Relaxed structures: Fm-3m Al(100) on Fm-3m CrN(100)

9 cells of Al(100) on 4 of CrN(100), with [01-1] along [001]; the film is strained by +0.1% and −3.4% in the plane and +2.0% along its normal. The learned potential PET-MAD placed the film on the substrate, for up to three pairs of terminations. DFT then relaxed up to 6 Å on each side of the interface, with the rest of the substrate held and the rest of the film rigid, and the same atoms of each slab alone.

The interface (Al54Cr88N88), relaxed in r2SCAN+rVV10:
230
Lattice="5.9706 5.7655 0 -5.9706 5.7655 0 0 0 48" pbc="T T F"
Cr 0 1.839 7.233
N -1.493 3.28 7.233
N 1.493 3.28 7.233
Cr -2.985 4.722 7.233
Cr 0 4.722 7.233
Cr 2.985 4.721 7.233
N -4.478 6.163 7.233
N -1.493 6.163 7.233
N 1.493 6.163 7.233
N 4.478 6.163 7.233
Cr -2.985 7.604 7.233
Cr 0 7.604 7.233
Cr 2.985 7.604 7.233
N -1.493 9.046 7.233
N 1.493 9.046 7.233
Cr 0 10.487 7.233
N 0 1.943 9.305
Cr -1.493 3.385 9.305
Cr 1.493 3.385 9.305
N -2.985 4.826 9.305
N 0 4.826 9.305
N 2.985 4.826 9.305
Cr -4.478 6.267 9.305
Cr -1.493 6.267 9.305
Cr 1.493 6.267 9.305
Cr 4.478 6.267 9.305
N -2.985 7.709 9.305
N 0 7.709 9.305
N 2.985 7.709 9.305
Cr -1.493 9.15 9.305
Cr 1.493 9.15 9.305
N 0 10.591 9.305
Cr 0 2.048 11.378
N -1.493 3.489 11.378
N 1.493 3.489 11.378
Cr -2.985 4.93 11.378
Cr 0 4.93 11.378
Cr 2.985 4.93 11.378
N -4.478 6.372 11.378
N -1.493 6.372 11.378
N 1.493 6.372 11.378
N 4.478 6.372 11.378
Cr -2.985 7.813 11.378
Cr 0 7.813 11.378
Cr 2.985 7.813 11.378
N -1.493 9.254 11.378
N 1.493 9.254 11.378
Cr 0 10.696 11.378
N 0 2.152 13.45
Cr -1.493 3.593 13.45
Cr 1.493 3.593 13.45
N -2.985 5.035 13.45
N 0 5.035 13.45
N 2.985 5.035 13.45
Cr -4.478 6.476 13.45
Cr -1.493 6.476 13.45
Cr 1.493 6.476 13.45
Cr 4.478 6.476 13.45
N -2.985 7.918 13.45
N 0 7.918 13.45
N 2.985 7.918 13.45
Cr -1.493 9.359 13.45
Cr 1.493 9.359 13.45
N 0 10.8 13.45
Cr 0 2.256 15.522
N -1.493 3.698 15.522
N 1.493 3.698 15.522
Cr -2.985 5.139 15.522
Cr 0 5.139 15.522
Cr 2.985 5.139 15.522
N -4.478 6.581 15.522
N -1.493 6.581 15.522
N 1.493 6.581 15.522
N 4.478 6.58 15.522
Cr -2.985 8.022 15.522
Cr 0 8.022 15.522
Cr 2.985 8.022 15.522
N -1.493 9.463 15.522
N 1.493 9.463 15.522
Cr 0 10.905 15.522
N 0 2.361 17.595
Cr -1.493 3.802 17.595
Cr 1.493 3.802 17.595
N -2.985 5.244 17.595
N 0 5.244 17.595
N 2.985 5.244 17.595
Cr -4.478 6.685 17.595
Cr -1.493 6.685 17.595
Cr 1.493 6.685 17.595
Cr 4.478 6.685 17.595
N -2.985 8.126 17.595
N 0 8.126 17.595
N 2.985 8.126 17.595
Cr -1.493 9.568 17.595
Cr 1.493 9.568 17.595
N 0 11.009 17.595
Cr 0 2.465 19.667
N -1.493 3.907 19.667
N 1.493 3.907 19.667
Cr -2.985 5.348 19.667
Cr 0 5.348 19.667
Cr 2.985 5.348 19.667
N -4.478 6.789 19.667
N -1.493 6.789 19.667
N 1.493 6.789 19.667
N 4.478 6.789 19.667
Cr -2.985 8.231 19.667
Cr 0 8.231 19.667
Cr 2.985 8.231 19.667
N -1.493 9.672 19.667
N 1.493 9.672 19.667
Cr 0 11.113 19.667
N 0 2.57 21.739
Cr -1.493 4.011 21.739
Cr 1.493 4.011 21.739
N -2.985 5.452 21.739
N 0 5.452 21.739
N 2.985 5.452 21.739
Cr -4.478 6.894 21.739
Cr -1.493 6.894 21.739
Cr 1.493 6.894 21.739
Cr 4.478 6.894 21.739
N -2.985 8.335 21.739
N 0 8.335 21.739
N 2.985 8.335 21.739
Cr -1.493 9.776 21.739
Cr 1.493 9.776 21.739
N 0 11.218 21.739
Cr 0 2.674 23.808
N -1.493 4.116 23.784
N 1.493 4.116 23.784
Cr -2.988 5.556 23.812
Cr 0 5.554 23.801
Cr 2.987 5.556 23.812
N -4.482 6.993 23.826
N -1.493 6.998 23.783
N 1.493 6.998 23.783
N 4.482 6.993 23.826
Cr -2.982 8.442 23.807
Cr 0 8.434 23.818
Cr 2.982 8.442 23.807
N -1.488 9.882 23.829
N 1.488 9.882 23.829
Cr 0 11.317 23.818
N 0 2.771 25.892
Cr -1.488 4.22 25.868
Cr 1.488 4.22 25.868
N -3 5.658 25.887
N -0.001 5.663 25.885
N 2.999 5.658 25.887
Cr -4.485 7.094 25.901
Cr -1.493 7.09 25.868
Cr 1.492 7.09 25.868
Cr 4.485 7.094 25.901
N -2.991 8.538 25.854
N 2.991 8.539 25.854
N 0 8.551 25.89
Cr -1.49 9.977 25.914
Cr 1.489 9.977 25.914
N 0 11.422 25.942
Cr -2.984 2.9 27.87
Cr 2.984 2.9 27.87
N -1.492 4.341 27.87
N 1.491 4.341 27.87
N -1.495 7.213 27.867
N 1.494 7.212 27.867
Cr 0 0.013 28.045
N -1.505 1.462 28.047
N 1.504 1.462 28.047
Cr 0 2.978 27.962
N -4.465 4.314 28.05
N 4.465 4.314 28.05
Cr -2.926 5.776 27.958
Cr -0.001 5.769 27.967
Cr 2.925 5.777 27.959
Cr 0 8.568 27.979
Al -4.112 3.976 29.968
Al 4.114 3.975 29.968
Al -4.113 7.556 29.963
Al 4.114 7.557 29.963
Al 0.002 3.843 30.522
Al -1.978 5.768 30.472
Al 1.982 5.768 30.474
Al 0.002 7.688 30.526
Al 0.001 0.001 30.771
Al -2.011 3.81 32.379
Al 2.017 3.809 32.379
Al -3.926 5.765 32.444
Al 3.93 5.764 32.445
Al -2.012 7.721 32.38
Al 2.017 7.722 32.38
Al 0.002 1.968 32.497
Al 0.003 5.764 32.528
Al 0.003 9.563 32.498
Al -3.966 3.839 34.413
Al 3.972 3.839 34.413
Al -5.968 5.765 34.446
Al -1.989 5.764 34.438
Al 1.995 5.764 34.438
Al -3.967 7.689 34.413
Al 3.972 7.69 34.413
Al 0.003 3.848 34.458
Al 0.003 7.681 34.457
Al 0.003 1.921 36.425
Al -1.987 3.843 36.425
Al 1.993 3.843 36.425
Al -3.978 5.765 36.425
Al 0.003 5.765 36.425
Al 3.983 5.765 36.425
Al -1.988 7.687 36.425
Al 1.993 7.687 36.425
Al 0.003 9.608 36.425
Al -1.988 1.921 38.467
Al -3.979 3.843 38.467
Al 0.002 3.843 38.467
Al -5.969 5.765 38.467
Al -1.989 5.765 38.467
Al 1.992 5.765 38.467
Al -3.979 7.687 38.467
Al 0.002 7.687 38.467
Al -1.988 9.608 38.467
Al 0.004 1.92 40.524
Al -1.986 3.842 40.524
Al 1.995 3.841 40.524
Al -3.976 5.763 40.524
Al 0.004 5.763 40.524
Al 3.985 5.763 40.524
Al -1.986 7.685 40.524
Al 1.995 7.685 40.524
Al 0.004 9.607 40.524

The strained slab of Fm-3m Al(100) alone (Al54), relaxed in r2SCAN+rVV10:
54
Lattice="5.9706 5.7655 0 -5.9706 5.7655 0 0 0 24" pbc="T T F"
Al -1.981 1.922 7.082
Al -3.971 3.844 7.082
Al 0.009 3.844 7.082
Al -5.961 5.766 7.082
Al -1.981 5.766 7.082
Al 1.999 5.766 7.082
Al -3.971 7.688 7.082
Al 0.009 7.688 7.082
Al -1.981 9.61 7.082
Al 0.009 1.922 9.073
Al -1.981 3.844 9.073
Al 1.999 3.844 9.073
Al -3.971 5.766 9.073
Al 0.009 5.766 9.073
Al 3.989 5.766 9.073
Al -1.981 7.688 9.073
Al 1.999 7.688 9.073
Al 0.009 9.61 9.073
Al -1.981 1.923 11.001
Al -3.972 3.844 11.001
Al 0.009 3.844 11.001
Al -5.962 5.766 11.001
Al -1.981 5.766 11.001
Al 1.999 5.766 11.001
Al -3.971 7.688 11.001
Al 0.009 7.688 11.001
Al -1.981 9.61 11.001
Al 0.008 1.923 13.019
Al -1.982 3.845 13.019
Al 1.999 3.845 13.019
Al -3.972 5.766 13.019
Al 0.008 5.766 13.019
Al 3.989 5.766 13.019
Al -1.982 7.688 13.019
Al 1.999 7.688 13.019
Al 0.008 9.61 13.019
Al -1.983 1.923 15.062
Al -3.973 3.844 15.062
Al 0.007 3.844 15.062
Al -5.963 5.766 15.062
Al -1.983 5.766 15.062
Al 1.998 5.766 15.062
Al -3.973 7.688 15.062
Al 0.007 7.688 15.062
Al -1.983 9.61 15.062
Al 0.01 1.921 17.118
Al -1.98 3.843 17.118
Al 2 3.843 17.118
Al -3.97 5.765 17.118
Al 0.01 5.765 17.118
Al 3.991 5.765 17.118
Al -1.98 7.687 17.118
Al 2 7.687 17.118
Al 0.01 9.609 17.118
